Relaxed structures: P-4m2 AlInP2(112) [zincblende (110)] on Ia-3 Sc2O3(110)

3 cells of AlInP2(112) on 2 of Sc2O3(110), with [20-1] along [001]; the film is strained by +0.4% and +0.2% in the plane and −0.2% along its normal. The learned potential PET-MAD placed the film on the substrate, for up to three pairs of terminations. DFT then relaxed up to 6 Å on each side of the interface, with the rest of the substrate held and the rest of the film rigid, and the same atoms of each slab alone.

The interface (27 Al, 27 In, 144 O, 54 P and 96 Sc atoms), relaxed in r2SCAN+rVV10:
348
Lattice="5.6819 8.0354 0 -11.3638 8.0354 0 0 0 51.2" pbc="T T F"
O 0.885 1.275 6.759
O -8.208 6.831 6.753
O 0.315 6.831 6.753
O -6.112 9.026 6.843
O 2.411 9.026 6.843
O -1.956 9.31 6.759
Sc -3.897 2.942 6.875
O -4.955 4.7 6.916
Sc -6.738 10.978 6.875
O -7.796 12.736 6.916
Sc -6.881 5.369 7.036
Sc 1.642 5.369 7.036
Sc -1.196 1.28 7.059
O -1.998 3.292 7.072
O -3.697 7.355 7.115
O 4.826 7.355 7.115
Sc -4.037 9.315 7.059
O -4.838 11.327 7.072
Sc -10.138 7.319 7.203
Sc -1.615 7.319 7.203
O 0.819 4.048 8.239
O -2.022 12.084 8.239
Sc -7.284 8.191 8.257
Sc 1.239 8.191 8.257
O -7.834 10.309 8.397
O 0.689 10.309 8.397
O -2.148 5.714 8.547
Sc -4.203 6.022 8.498
O -4.989 13.749 8.547
Sc -7.044 14.057 8.498
Sc 1.431 2.044 8.562
Sc -1.41 10.079 8.562
O -6.322 6.366 8.665
O 2.201 6.366 8.665
O -0.637 1.825 8.927
Sc -1.215 3.912 8.858
O -9.348 8.085 8.918
O -0.825 8.085 8.918
O -3.478 9.86 8.927
Sc -4.056 11.947 8.858
Sc -6.876 4.875 10.129
Sc 1.647 4.875 10.129
O -4.745 4.79 10.246
O -3.662 7.302 10.176
O 4.861 7.302 10.176
O -6.51 8.752 10.159
O 2.013 8.752 10.159
O -7.586 12.826 10.246
Sc -1.639 6.75 10.347
Sc -4.48 14.786 10.347
O -2.433 3.157 10.43
Sc -7.302 10.771 10.372
Sc 1.221 10.771 10.372
O -5.274 11.193 10.43
O 1.902 2.85 10.505
O -0.4 5.02 10.505
O -0.94 10.886 10.505
O -3.241 13.055 10.505
Sc -4.477 9.169 10.597
Sc 4.046 9.169 10.597
O -9.194 7.935 11.741
O -0.671 7.935 11.741
O -6.621 5.987 11.815
O 1.902 5.987 11.815
Sc -4.464 6.17 11.815
Sc 4.059 6.17 11.815
O -0.413 2.155 11.99
O -3.254 10.191 11.99
Sc -1.421 4.018 12.063
O -2.428 5.88 12.137
Sc -7.102 8.035 12.063
Sc 1.42 8.035 12.063
Sc -4.261 12.053 12.063
O -5.269 13.916 12.137
Sc -9.741 9.901 12.312
Sc -1.218 9.901 12.312
O -7.584 10.084 12.312
O 0.939 10.084 12.312
O -5.011 8.136 12.386
O 3.512 8.136 12.386
O -2.428 3.023 13.64
O -4.743 5.217 13.645
Sc -9.741 6.888 13.555
Sc -1.218 6.888 13.555
O -5.269 11.058 13.64
O -7.584 13.253 13.645
O -0.413 4.885 13.713
O -3.254 12.921 13.713
Sc -1.218 1.291 13.803
Sc -6.9 5.309 13.803
Sc 1.623 5.309 13.803
Sc -4.059 9.327 13.803
O 1.902 3.248 13.893
O -0.939 11.283 13.893
O -7.705 7.311 13.962
O 0.818 7.311 13.962
O -10.546 8.762 13.967
O -2.023 8.762 13.967
Sc -4.464 3.157 14.052
Sc -7.305 11.192 14.052
O -4.864 8.032 15.221
O 3.659 8.032 15.221
Sc -1.623 4.161 15.295
O -2.17 6.255 15.294
Sc -4.464 12.197 15.295
O -5.011 14.29 15.294
Sc 1.42 2.009 15.543
Sc -4.261 6.027 15.543
Sc 4.261 6.027 15.543
O -7.852 9.715 15.469
O 0.671 9.715 15.469
Sc -1.421 10.044 15.543
O -0.671 2.338 15.617
O -3.512 10.374 15.617
O -6.353 5.798 15.791
O 2.17 5.798 15.791
Sc -6.9 7.892 15.791
Sc 1.623 7.892 15.791
O -3.659 4.021 15.865
O -6.5 12.056 15.865
Sc -1.218 0.861 17.034
Sc -4.059 8.896 17.034
O 2.023 3.291 17.119
O -0.818 4.742 17.124
O -0.818 11.326 17.119
O -3.659 12.777 17.124
O -10.425 8.805 17.193
O -1.902 8.805 17.193
Sc -1.623 6.744 17.283
Sc -7.305 10.762 17.283
Sc 1.218 10.762 17.283
Sc -4.464 14.78 17.283
O -3.78 6.836 17.441
O 4.743 6.836 17.441
O -8.11 7.168 17.372
O 0.413 7.168 17.372
O -6.095 9.03 17.446
O 2.428 9.03 17.446
Sc -7.305 5.165 17.531
Sc 1.218 5.165 17.531
O -3.512 3.917 18.7
O -6.353 11.952 18.7
O -0.939 1.969 18.774
Sc 1.218 2.152 18.774
O -3.78 10.005 18.774
Sc -1.623 10.188 18.774
O -6.095 6.173 18.949
O 2.428 6.173 18.949
Sc -1.421 4.018 19.022
Sc -7.102 8.035 19.022
Sc 1.42 8.035 19.022
Sc -4.261 12.053 19.022
O -8.11 9.898 19.096
O 0.413 9.898 19.096
O 0.671 4.119 19.344
Sc -4.059 5.883 19.271
O -1.902 6.066 19.271
O -2.17 12.154 19.344
Sc -6.9 13.919 19.271
O -4.743 14.101 19.271
Sc -4.059 2.87 20.514
Sc -6.9 10.905 20.514
O -8.11 7.04 20.598
O 0.413 7.04 20.598
O -10.425 9.235 20.604
O -1.902 9.235 20.604
O -6.095 8.903 20.672
O 2.428 8.903 20.672
Sc -1.218 1.291 20.762
Sc -6.9 5.309 20.762
Sc 1.623 5.309 20.762
Sc -4.059 9.327 20.762
O -2.023 3.294 20.92
O -4.864 4.745 20.926
O -3.78 7.266 20.852
O 4.743 7.266 20.852
O -4.864 11.329 20.92
O -7.705 12.78 20.926
Sc -10.146 7.174 21.01
Sc -1.623 7.174 21.01
O 0.826 3.97 22.164
Sc -7.322 8.176 22.219
O -7.886 10.276 22.227
O -2.008 12.068 22.216
Sc 1.213 8.171 22.272
O 0.733 10.283 22.292
O -2.169 5.658 22.384
Sc -4.265 6.026 22.465
O 2.186 6.378 22.534
Sc -9.939 10.02 22.525
Sc -1.427 10.042 22.485
O -5.023 13.764 22.455
Sc -7.097 14.066 22.481
O -6.364 6.357 22.583
O -0.812 8.048 22.717
O -3.493 9.842 22.703
Sc -4.045 11.929 22.721
O -0.693 1.731 22.836
Sc -1.203 3.845 22.753
O -9.367 8.013 22.791
Sc 1.639 4.889 23.969
O -3.675 7.338 23.976
O -6.536 8.789 23.988
O -4.724 4.778 24.082
Sc -6.846 4.886 24.053
O -7.579 12.811 24.075
Sc -1.634 6.698 24.181
O 4.831 7.292 24.247
O 2.019 8.826 24.238
Sc -7.238 10.777 24.211
Sc 1.216 10.798 24.219
O -0.378 4.995 24.32
O -5.252 11.248 24.26
Sc -4.466 14.851 24.292
O -2.347 3.095 24.446
O -0.847 10.856 24.397
O 1.957 2.805 24.467
Sc -4.509 9.181 24.465
O -3.253 13.134 24.462
Sc 4.019 9.191 24.635
O -0.65 8.024 25.284
O 1.962 6.165 25.45
O -9.215 8.129 25.455
Sc -4.401 6.299 25.618
O -3.316 10.234 25.643
Sc 3.936 6.072 25.661
O -2.52 5.746 25.752
O -6.501 5.954 25.794
Sc -7.044 7.947 25.82
Sc -1.369 4.185 25.938
Sc -4.124 12.037 25.887
Sc 1.175 7.927 26.024
Sc -1.463 9.67 26.007
O -5.068 8.102 26.138
Sc -9.497 9.892 26.235
O -7.221 10.103 26.216
O -5.513 13.503 26.317
O -0.201 2.231 26.447
O 3.357 8.131 26.512
O 0.47 9.841 26.86
Al -6.906 10.196 28.044
In -0.435 6.033 28.061
P 3.9 8.058 28.105
P -2.195 11.786 28.095
P -8.252 12.136 28.091
Al -0.755 2.17 28.2
P -1.844 8.211 28.234
P -2.261 3.922 28.303
In -6.748 5.923 28.35
P -7.977 8.133 28.298
In -6.306 13.761 28.404
Al -0.361 10.022 28.46
P -5.104 10.195 29.811
In -3.56 8.156 29.995
P 0.737 2.157 30.065
In 2.175 7.976 30.138
Al -3.48 11.914 30.105
Al 2.1 4.129 30.229
P -4.956 6.005 30.17
Al -3.46 4.132 30.254
P 0.947 10.191 30.326
P 0.671 5.978 30.365
In -9.322 8.056 30.376
P -4.861 13.871 30.383
Al -6.357 6.021 32.146
In -6.32 10.052 32.089
P -7.79 12.122 32.099
P -2.107 12.122 32.063
In -0.707 2.058 32.175
P -2.072 4.185 32.156
Al -0.729 6.131 32.226
P 3.61 7.95 32.243
P -2.228 7.984 32.221
In -0.723 10.004 32.217
Al -6.396 14.029 32.223
P -7.754 7.953 32.324
P -4.958 6.132 34.096
P 0.724 6.132 34.096
P -4.958 14.167 34.096
In -3.54 4.033 34.188
In 2.142 4.033 34.188
Al -9.215 8.045 34.182
Al -3.533 8.045 34.182
Al 2.149 8.045 34.182
In -3.54 12.069 34.188
P 0.733 1.927 34.272
P -4.949 9.963 34.272
P 0.733 9.963 34.272
P -7.799 8.129 36.098
P -2.117 8.129 36.098
P 3.565 8.129 36.098
Al -0.692 2.007 36.183
In -6.381 6.031 36.189
In -0.7 6.031 36.189
Al -6.374 10.042 36.183
Al -0.692 10.042 36.183
In -6.381 14.066 36.189
P -2.108 3.925 36.274
P -7.79 11.96 36.274
P -2.108 11.96 36.274
P 0.724 2.091 38.099
P -4.958 10.127 38.099
P 0.724 10.127 38.099
Al -3.533 4.005 38.184
Al 2.149 4.005 38.184
In -9.222 8.029 38.191
In -3.54 8.029 38.191
In 2.142 8.029 38.191
Al -3.533 12.04 38.184
P -4.949 5.923 38.275
P 0.733 5.922 38.275
P -4.949 13.958 38.275
P -2.153 4.099 40.124
P -7.835 12.134 40.124
P -2.153 12.134 40.124
In -0.723 2.005 40.157
Al -6.387 6.004 40.161
Al -0.705 6.004 40.161
In -6.405 10.04 40.157
In -0.723 10.04 40.157
Al -6.387 14.04 40.161
P -7.811 7.927 40.295
P -2.129 7.927 40.295
P 3.553 7.927 40.295
P -4.942 6.094 42.073
P 0.74 6.094 42.073
P -4.942 14.13 42.073
Al -9.226 8.02 42.246
Al -3.544 8.02 42.246
Al 2.138 8.02 42.246
P 0.714 1.893 42.265
In -3.538 3.986 42.291
In 2.144 3.986 42.291
P -4.968 9.928 42.265
P 0.714 9.928 42.265
In -3.538 12.021 42.291
Al -1.112 1.95 43.731
Al -6.794 9.985 43.731
Al -1.112 9.985 43.731
In -6.767 6.031 43.776
In -1.085 6.031 43.776
In -6.767 14.067 43.776
P -8.044 8.112 44.297
P -2.363 8.112 44.297
P 3.319 8.112 44.297
P -2.168 3.886 44.457
P -7.85 11.921 44.457
P -2.168 11.921 44.457

The strained slab of P-4m2 AlInP2(112) [zincblende (110)] alone (27 Al, 27 In and 54 P atoms), relaxed in r2SCAN+rVV10:
108
Lattice="5.6819 8.0354 0 -11.3638 8.0354 0 0 0 30.24" pbc="T T F"
P -7.846 8.155 6.834
P -2.164 8.155 6.834
P 3.518 8.155 6.834
P -2.374 3.914 7.003
P -8.056 11.949 7.003
P -2.374 11.949 7.003
In -6.769 6 7.501
In -1.087 6 7.501
In -6.769 14.036 7.501
Al -1.112 2.05 7.583
Al -6.793 10.085 7.583
Al -1.112 10.085 7.583
P 0.722 2.108 9.038
In -9.215 8.042 8.996
In -3.533 8.042 8.996
In 2.149 8.042 8.996
P -4.96 10.143 9.038
P 0.722 10.143 9.038
Al -3.538 4.022 9.06
Al 2.144 4.022 9.06
Al -3.538 12.058 9.06
P -4.948 5.941 9.224
P 0.734 5.941 9.224
P -4.948 13.976 9.224
P -2.13 4.108 11.017
P -7.812 12.143 11.017
P -2.13 12.143 11.017
In -0.719 1.995 11.145
Al -6.391 6.033 11.137
Al -0.71 6.033 11.137
In -6.401 10.03 11.145
In -0.719 10.03 11.145
Al -6.391 14.068 11.137
P -7.837 7.938 11.172
P -2.155 7.938 11.172
P 3.527 7.938 11.172
P -4.96 6.114 13.031
P 0.722 6.114 13.031
P -4.96 14.149 13.031
In -3.542 4.016 13.122
In 2.139 4.016 13.122
Al -9.217 8.027 13.116
Al -3.535 8.027 13.116
Al 2.147 8.027 13.116
In -3.542 12.051 13.122
P 0.731 1.909 13.207
P -4.951 9.945 13.207
P 0.731 9.945 13.207
P -7.801 8.111 15.032
P -2.119 8.111 15.032
P 3.563 8.111 15.032
Al -0.694 1.989 15.118
In -6.383 6.013 15.124
In -0.701 6.013 15.124
Al -6.376 10.024 15.118
Al -0.694 10.024 15.118
In -6.383 14.048 15.124
P -2.11 3.907 15.208
P -7.792 11.942 15.208
P -2.11 11.942 15.208
P 0.722 2.074 17.034
P -4.96 10.109 17.034
P 0.722 10.109 17.034
Al -3.535 3.987 17.119
Al 2.147 3.987 17.119
In -9.224 8.011 17.125
In -3.542 8.011 17.125
In 2.139 8.011 17.125
Al -3.535 12.022 17.119
P -4.951 5.905 17.209
P 0.731 5.905 17.209
P -4.951 13.94 17.209
In -0.725 1.987 19.092
P -2.155 4.081 19.058
Al -6.389 5.986 19.096
Al -0.707 5.986 19.096
In -6.407 10.022 19.092
In -0.725 10.022 19.092
P -7.837 12.116 19.058
P -2.155 12.116 19.058
Al -6.389 14.022 19.096
P -7.813 7.909 19.229
P -2.131 7.909 19.229
P 3.551 7.909 19.229
P -4.944 6.076 21.008
P 0.738 6.076 21.008
P -4.944 14.112 21.008
P 0.712 1.875 21.199
In -3.54 3.968 21.225
In 2.142 3.968 21.225
Al -9.228 8.002 21.18
Al -3.546 8.002 21.18
Al 2.136 8.002 21.18
P -4.97 9.911 21.199
P 0.712 9.911 21.199
In -3.54 12.004 21.225
Al -1.114 1.932 22.666
In -6.769 6.013 22.71
In -1.087 6.013 22.71
Al -6.796 9.967 22.666
Al -1.114 9.967 22.666
In -6.769 14.049 22.71
P -8.046 8.094 23.231
P -2.365 8.094 23.231
P 3.317 8.094 23.231
P -2.17 3.868 23.391
P -7.852 11.903 23.391
P -2.17 11.903 23.391

The interface (27 Al, 27 In, 144 O, 54 P and 96 Sc atoms), relaxed in r2SCAN+rVV10:
348
Lattice="5.6819 8.0354 0 -11.3638 8.0354 0 0 0 51.2" pbc="T T F"
O -0.845 1.969 6.634
O -3.457 3.939 6.553
O -3.686 10.005 6.634
O -6.298 11.974 6.553
Sc 1.154 2.233 6.807
O -5.919 6.439 6.768
O 2.603 6.439 6.768
O -8.202 9.745 6.786
O 0.32 9.745 6.786
Sc -1.688 10.268 6.807
Sc -1.477 3.997 6.976
Sc -7.118 8.003 6.989
Sc 1.405 8.003 6.989
Sc -4.318 12.033 6.976
O 0.702 4.106 7.115
Sc -4.03 5.791 7.142
O -1.932 6.009 7.136
O -2.139 12.142 7.115
Sc -6.871 13.826 7.142
O -4.773 14.044 7.136
Sc -6.973 10.88 8.147
Sc 1.55 10.88 8.147
O -8.107 7.025 8.382
O 0.416 7.025 8.382
O -6.138 8.913 8.44
O 2.385 8.913 8.44
Sc -1.226 1.265 8.539
Sc -6.882 5.304 8.456
Sc 1.641 5.304 8.456
O -10.431 9.222 8.462
O -1.908 9.222 8.462
Sc -4.067 9.301 8.539
O -2.062 3.25 8.743
O -4.878 4.728 8.685
O -3.774 7.262 8.7
O 4.749 7.262 8.7
O -4.903 11.286 8.743
O -7.719 12.763 8.685
Sc -1.66 7.117 8.789
Sc -4.501 15.153 8.789
O 0.826 4.019 9.946
O -2.015 12.054 9.946
O -7.861 10.264 10.02
O 0.662 10.264 10.02
Sc -7.327 8.178 10.083
Sc 1.195 8.178 10.083
O -2.176 5.679 10.23
O -5.017 13.715 10.23
Sc 1.421 2.01 10.32
Sc -4.273 6.023 10.304
Sc 4.25 6.023 10.304
O -6.356 6.352 10.345
O 2.167 6.352 10.345
Sc -1.42 10.045 10.32
O -0.673 1.783 10.545
Sc -1.213 3.865 10.544
O -3.514 9.818 10.545
Sc -4.054 11.9 10.544
O -9.325 8.019 10.615
O -0.803 8.019 10.615
Sc -6.9 4.879 11.767
Sc 1.623 4.879 11.767
O -4.743 4.787 11.925
O -3.659 7.308 11.852
O 4.864 7.308 11.852
O -6.5 8.759 11.857
O 2.023 8.759 11.857
O -7.584 12.823 11.925
Sc -1.623 6.744 12.015
Sc -7.305 10.762 12.015
Sc 1.218 10.762 12.015
Sc -4.464 14.78 12.015
O -2.428 3.15 12.105
O -5.269 11.186 12.105
O 1.902 2.818 12.174
O -0.413 5.013 12.179
O -0.939 10.853 12.174
O -3.254 13.048 12.179
Sc -1.623 1.148 12.264
Sc -4.464 9.183 12.264
O -9.194 7.935 13.433
O -0.671 7.935 13.433
O -6.621 5.987 13.507
O 1.902 5.987 13.507
Sc -4.464 6.17 13.507
Sc 4.059 6.17 13.507
O -0.413 2.155 13.681
O -3.254 10.191 13.681
Sc -1.421 4.018 13.755
O -2.428 5.88 13.829
Sc -7.102 8.035 13.755
Sc 1.42 8.035 13.755
Sc -4.261 12.053 13.755
O -5.269 13.916 13.829
Sc -9.741 9.901 14.003
Sc -1.218 9.901 14.003
O -7.584 10.084 14.004
O 0.939 10.084 14.004
O -5.011 8.136 14.077
O 3.512 8.136 14.077
Sc -9.741 6.888 15.247
Sc -1.218 6.888 15.247
O -2.428 3.023 15.331
O -4.743 5.217 15.336
O -5.269 11.058 15.331
O -7.584 13.253 15.336
O -0.413 4.885 15.405
O -3.254 12.921 15.405
Sc -1.218 1.291 15.495
Sc -6.9 5.309 15.495
Sc 1.623 5.309 15.495
Sc -4.059 9.327 15.495
O 1.902 3.248 15.585
O -0.939 11.283 15.585
Sc -4.464 3.157 15.743
O -7.705 7.311 15.653
O 0.818 7.311 15.653
O -10.546 8.762 15.659
O -2.023 8.762 15.659
Sc -7.305 11.192 15.743
O -4.864 8.032 16.913
O 3.659 8.032 16.913
Sc -1.623 4.161 16.986
O -2.17 6.255 16.986
Sc -4.464 12.197 16.986
O -5.011 14.29 16.986
Sc 1.42 2.009 17.235
Sc -4.261 6.027 17.235
Sc 4.261 6.027 17.235
O -7.852 9.715 17.161
O 0.671 9.715 17.161
Sc -1.421 10.044 17.235
O -0.671 2.338 17.308
O -3.512 10.374 17.308
O -6.353 5.798 17.483
O 2.17 5.798 17.483
Sc -6.9 7.892 17.483
Sc 1.623 7.892 17.483
O -3.659 4.021 17.557
O -6.5 12.056 17.557
Sc -1.218 0.861 18.726
Sc -4.059 8.896 18.726
O 2.023 3.291 18.811
O -0.818 4.742 18.816
O -0.818 11.326 18.811
O -3.659 12.777 18.816
O -10.425 8.805 18.884
O -1.902 8.805 18.884
Sc -1.623 6.744 18.974
Sc -7.305 10.762 18.974
Sc 1.218 10.762 18.974
Sc -4.464 14.78 18.974
O -3.78 6.836 19.133
O 4.743 6.836 19.133
O -8.11 7.168 19.064
O 0.413 7.168 19.064
O -6.095 9.03 19.138
O 2.428 9.03 19.138
Sc -7.305 5.165 19.223
Sc 1.218 5.165 19.223
O -3.512 3.917 20.392
O -6.353 11.952 20.392
O -0.939 1.969 20.466
Sc 1.218 2.152 20.466
O -3.78 10.005 20.466
Sc -1.623 10.188 20.466
O -6.095 6.173 20.64
O 2.428 6.173 20.64
Sc -1.421 4.018 20.714
Sc -7.102 8.035 20.714
Sc 1.42 8.035 20.714
Sc -4.261 12.053 20.714
O -8.11 9.898 20.788
O 0.413 9.898 20.788
O 0.671 4.119 21.036
Sc -4.059 5.883 20.962
O -1.902 6.066 20.962
O -2.17 12.154 21.036
Sc -6.9 13.919 20.962
O -4.743 14.101 20.962
Sc -6.91 10.892 22.197
Sc 1.612 10.894 22.193
O -8.138 7.027 22.257
O 0.416 7.039 22.311
O -6.068 8.916 22.286
O 2.433 8.901 22.348
O -10.435 9.211 22.299
Sc -6.846 5.326 22.41
O -1.918 9.262 22.355
Sc -1.215 1.274 22.451
Sc 1.597 5.305 22.456
O -3.747 7.278 22.519
O 4.747 7.261 22.519
Sc -4.062 9.346 22.46
O -2.004 3.284 22.613
O -4.838 4.738 22.569
O -4.834 11.38 22.622
O -7.73 12.791 22.552
Sc -10.161 7.199 22.68
Sc -1.619 7.197 22.684
O -7.95 10.21 23.788
O -1.926 12.048 23.83
Sc -7.322 8.188 23.861
O 0.615 10.251 23.897
O 0.832 4.012 23.972
Sc 1.275 8.173 23.983
O -2.012 5.72 24.136
Sc -7.16 13.976 24.098
Sc -4.244 5.991 24.217
O -6.32 6.379 24.184
O -5.07 13.803 24.172
O 2.215 6.322 24.273
Sc -9.91 10.015 24.273
Sc -1.411 10.051 24.275
Sc -1.218 3.854 24.386
Sc -3.885 12.037 24.358
O -0.666 1.703 24.472
O -3.554 9.996 24.527
O -9.345 8 24.626
O -0.788 8.082 24.614
O -6.293 8.969 25.324
O -7.386 12.53 25.377
O -4.807 4.707 25.627
Sc -6.826 4.924 25.59
O -3.535 7.292 25.57
O 2.222 8.858 25.585
Sc 1.834 4.746 25.672
O -2.423 3.254 25.821
Sc -1.601 6.797 25.849
Sc 1.278 10.802 25.804
O -3.137 13.224 25.852
Sc -4.463 14.695 25.891
Sc -4.491 8.966 26.004
Sc -7.274 10.674 25.986
O -9.307 10.742 26.063
Sc -1.686 1.331 26.169
O -1 10.926 26.159
O -0.001 5.594 26.38
O 4.913 7.473 26.585
O -5.4 10.503 27.137
P 3.037 4.938 28.216
Al 4.603 6.746 28.22
P -6.356 7.556 28.156
P -2.826 8.624 28.324
In -1.253 10.565 28.332
P -0.802 3.026 28.415
P 1.236 10.179 28.408
In 0.508 5.191 28.484
P -4.578 13.987 28.491
Al -5.118 9.633 28.634
Al -2.929 3.767 28.919
In -8.718 7.888 28.86
In -6.022 6.134 30.249
P 4.072 8.083 30.213
P -3.543 5.541 30.299
Al -2.249 7.538 30.342
In -7.951 11.644 30.321
P -0.004 6.744 30.423
In 1.633 8.683 30.396
P -1.795 12.088 30.362
Al -4.05 12.828 30.44
Al -0.33 2.022 30.46
P -5.506 10.964 30.482
P -9.374 9.535 30.583
P -0.74 3.476 32.313
P -2.614 8.856 32.297
Al -1.263 10.828 32.35
P -4.477 14.22 32.328
In -3.199 4.102 32.407
Al 0.585 5.463 32.382
In 4.414 6.784 32.367
P -6.544 7.384 32.439
Al -8.804 8.138 32.436
In -5.077 9.441 32.435
P 2.865 4.783 32.499
P 1.008 10.073 32.452
P 0.228 6.827 34.305
P -9.242 9.505 34.305
P -1.666 12.184 34.305
In -0.329 2.107 34.397
Al -6.019 6.13 34.39
In -2.223 7.464 34.397
Al 1.556 8.808 34.39
Al -7.913 11.487 34.39
In -4.117 12.821 34.397
P -3.739 5.434 34.481
P 3.837 8.113 34.481
P -5.633 10.791 34.481
P 3.058 4.814 36.306
P -6.412 7.493 36.306
P 1.164 10.171 36.306
Al -3.189 4.117 36.392
In 0.607 5.451 36.398
Al 4.387 6.796 36.392
In -8.862 8.13 36.398
Al -5.083 9.474 36.392
In -1.286 10.808 36.398
P -0.909 3.421 36.482
P -2.803 8.778 36.482
P -4.697 14.135 36.482
P -3.581 5.48 38.308
P 3.995 8.159 38.308
P -5.475 10.837 38.308
Al -0.359 2.105 38.393
In -6.032 6.117 38.399
Al -2.253 7.461 38.393
In 1.544 8.796 38.399
In -7.926 11.474 38.399
Al -4.147 12.819 38.393
P 0.028 6.766 38.483
P -9.442 9.444 38.483
P -1.866 12.123 38.483
P -0.73 3.437 40.333
P -2.624 8.794 40.333
P -4.518 14.151 40.333
In -3.181 4.087 40.366
Al 0.584 5.437 40.37
In 4.395 6.766 40.366
Al -8.886 8.116 40.37
In -5.075 9.444 40.366
Al -1.31 10.794 40.37
P 2.872 4.736 40.503
P -6.598 7.414 40.503
P 0.978 10.093 40.503
P 0.187 6.83 42.282
P -9.283 9.508 42.282
P -1.707 12.186 42.282
In -0.374 2.094 42.499
P -3.765 5.405 42.473
Al -6.038 6.111 42.455
In -2.268 7.451 42.499
P 3.811 8.083 42.473
Al 1.537 8.789 42.455
P -5.659 10.762 42.473
Al -7.932 11.468 42.455
In -4.162 12.808 42.499
Al -3.103 3.702 43.94
Al 4.473 6.381 43.94
Al -4.997 9.059 43.94
In 0.736 5.088 43.984
In -8.734 7.766 43.984
In -1.158 10.445 43.984
P 3.124 4.577 44.505
P -6.346 7.255 44.505
P 1.23 9.934 44.505
P -0.925 3.351 44.665
P -2.819 8.708 44.665
P -4.713 14.065 44.665
